Relaxed surfaces of TiPtGe (Pnma)

Miller indices refer to the conventional cell with roughly a = 6.4 Å, b = 3.9 Å, c = 7.5 Å. A slab's termination, or an adsorbate's site, needn't be the most stable one. Unless it was free, the lattice is the bulk crystal's, which may come from another functional.

A (210) slab (20 Ge, 20 Pt and 20 Ti atoms), relaxed in r2SCAN:
60
Lattice="7.5166 0 0 0 10.0617 0 0 0 25.7663" pbc="T T F"
Ge 2.863 2.328 7.276
Ge 0.896 7.359 7.276
Ti 1.427 4.818 7.706
Ti 2.331 9.849 7.706
Pt 0.516 1.933 7.988
Ge 6.55 3.904 8.035
Pt 3.242 6.964 7.988
Ge 4.725 8.934 8.035
Pt 4.16 4.251 8.184
Pt 7.115 9.282 8.184
Ti 5.16 1.484 8.412
Ti 6.115 6.514 8.412
Ge 0.926 0.291 9.941
Ge 2.832 5.322 9.941
Ti 2.341 2.667 9.97
Ti 1.418 7.697 9.97
Pt 0.405 4.781 10.181
Pt 3.353 9.811 10.181
Pt 6.969 2.208 10.587
Pt 4.306 7.239 10.587
Ti 5.172 4.371 10.795
Ti 6.103 9.402 10.795
Ge 4.617 1.735 10.985
Ge 6.658 6.766 10.985
Ge 0.904 3.264 12.316
Ge 2.854 8.295 12.316
Ti 1.382 0.636 12.462
Ti 2.376 5.666 12.462
Pt 3.273 2.831 12.757
Pt 0.485 7.862 12.757
Pt 4.243 0.161 13.009
Pt 7.032 5.192 13.009
Ti 6.135 2.356 13.305
Ti 5.14 7.387 13.305
Ge 4.662 4.759 13.45
Ge 6.613 9.789 13.45
Ge 2.9 1.257 14.781
Ge 0.858 6.287 14.781
Ti 1.414 3.652 14.971
Ti 2.344 8.683 14.971
Pt 0.548 0.784 15.179
Pt 3.211 5.814 15.179
Pt 4.164 3.242 15.585
Pt 7.111 8.273 15.585
Ti 5.176 0.325 15.796
Ge 6.59 2.701 15.825
Ti 6.099 5.356 15.796
Ge 4.684 7.731 15.825
Ti 2.357 1.508 17.354
Ti 1.401 6.539 17.354
Pt 0.402 3.772 17.582
Pt 3.356 8.803 17.582
Ge 2.792 4.119 17.731
Ge 0.967 9.15 17.731
Pt 7 1.059 17.778
Pt 4.274 6.09 17.778
Ti 5.186 3.205 18.06
Ti 6.089 8.236 18.06
Ge 4.654 0.664 18.49
Ge 6.621 5.695 18.49

A (112) slab (20 Ge, 20 Pt and 20 Ti atoms), relaxed in r2SCAN:
60
Lattice="7.4888 0 0 -3.469 10.0274 0 0 0 25.975" pbc="T T F"
Ge -0.755 4.64 7.242
Ge 2.442 2.031 7.323
Pt 0.748 6.603 7.655
Ti 4.323 3.864 7.894
Pt 4.689 1.068 8.086
Ti 2.903 8.951 8.116
Pt -2.099 9.965 8.063
Ge 3.179 6.233 8.244
Ge 0.155 8.871 8.152
Ti -0.358 2.172 8.368
Pt 1.623 4.095 8.442
Ti -1.829 6.896 8.467
Pt -1.021 4.554 9.806
Ge 4.888 2.581 9.994
Ge 0.086 0.011 10.124
Ti 2.32 1.755 10.161
Ti 0.976 6.774 10.199
Pt 3.634 7.561 10.401
Pt -1.068 8.854 10.453
Ti 1.527 9.819 10.638
Ti 3.665 4.842 10.741
Ge 1.195 4.053 10.947
Pt -0.383 2.14 11.203
Ge -1.568 6.523 11.174
Ge 2.834 0.375 12.345
Pt 4.429 2.32 12.365
Ge 2.116 7.869 12.384
Ti -3.177 9.582 12.741
Ti -1.044 4.48 12.768
Pt 1.702 5.473 12.901
Pt 4.328 6.751 13.074
Ti 1.718 2.641 13.235
Ti -0.415 7.744 13.207
Ge 6.665 1.821 13.63
Ge 3.913 4.355 13.591
Pt 1.601 9.904 13.61
Pt 2.393 0.056 14.772
Ge 0.109 5.701 14.801
Ge -2.654 8.171 15.028
Ti 2.365 7.382 15.234
Ti 4.503 2.405 15.337
Pt -0.392 3.37 15.522
Pt 2.396 4.663 15.574
Ti 7.179 0.442 15.814
Ti 5.054 5.45 15.776
Ge 1.924 2.185 15.851
Ge 1.141 9.643 15.981
Pt -0.438 7.67 16.169
Ti 0.37 5.328 17.508
Pt 4.407 8.129 17.533
Ti 2.368 0.025 17.607
Ge 2.851 5.991 17.731
Ge 5.875 3.353 17.823
Pt 4.81 1.128 17.889
Pt 0.64 2.259 17.912
Ti 3.126 3.273 17.859
Ti 1.707 8.36 18.081
Pt 5.282 5.621 18.32
Ge 7.057 0.166 18.652
Ge -0.704 7.584 18.733

A (100) slab (8 Ge, 8 Pt and 8 Ti atoms), relaxed in r2SCAN:
24
Lattice="3.8797 0 0 0 7.5166 0 0 0 27.1082" pbc="T T F"
Ti 0.97 5.16 7.833
Ge 2.91 6.692 8.11
Ge 0.97 2.778 8.542
Pt 0.97 0.393 8.78
Pt 2.91 4.263 9.4
Ti 2.91 1.563 10.149
Ti 0.97 6.031 10.548
Pt 0.97 3.299 11.307
Ge 0.97 0.906 11.93
Ge 2.91 4.676 11.998
Pt 2.91 7.05 12.574
Ti 2.91 2.398 13.335
Ti 0.97 5.118 13.773
Pt 0.97 0.467 14.534
Ge 0.97 2.841 15.11
Ge 2.91 6.61 15.178
Pt 2.91 4.218 15.801
Ti 2.91 1.486 16.56
Ti 0.97 5.953 16.959
Pt 0.97 3.254 17.708
Pt 2.91 7.124 18.328
Ge 2.91 4.738 18.566
Ge 0.97 0.825 18.998
Ti 2.91 2.357 19.275

A (101) slab (12 Ge, 12 Pt and 12 Ti atoms), relaxed in r2SCAN:
36
Lattice="3.8797 0 0 0 9.8757 0 0 0 28.1178" pbc="T T F"
Ge 0.97 7.457 7.221
Ti 2.91 9.43 7.727
Ti 0.97 4.765 8.046
Ge 0.97 1.292 8.062
Pt 2.91 2.765 8.292
Pt 2.91 6.846 8.741
Pt 0.97 8.867 9.543
Ge 2.91 4.674 9.912
Pt 0.97 3.117 10.293
Ti 2.91 0.957 10.497
Ti 0.97 6.163 10.898
Ge 2.91 8.198 10.99
Ge 0.97 1.678 12.23
Ti 2.91 3.748 12.389
Ti 0.97 8.965 12.646
Pt 2.91 6.798 13.012
Ge 0.97 5.275 13.415
Pt 2.91 1.099 13.656
Pt 0.97 3.056 14.462
Ge 2.91 8.755 14.703
Pt 0.97 7.232 15.106
Ti 2.91 5.065 15.472
Ti 0.97 0.407 15.728
Ge 2.91 2.476 15.888
Ge 0.97 5.832 17.128
Ti 2.91 7.867 17.22
Ti 0.97 3.198 17.621
Pt 2.91 1.038 17.825
Ge 0.97 9.356 18.206
Pt 2.91 5.163 18.575
Pt 0.97 7.184 19.377
Pt 0.97 1.39 19.826
Ge 2.91 2.863 20.055
Ti 2.91 9.265 20.072
Ti 0.97 4.6 20.391
Ge 2.91 6.573 20.897
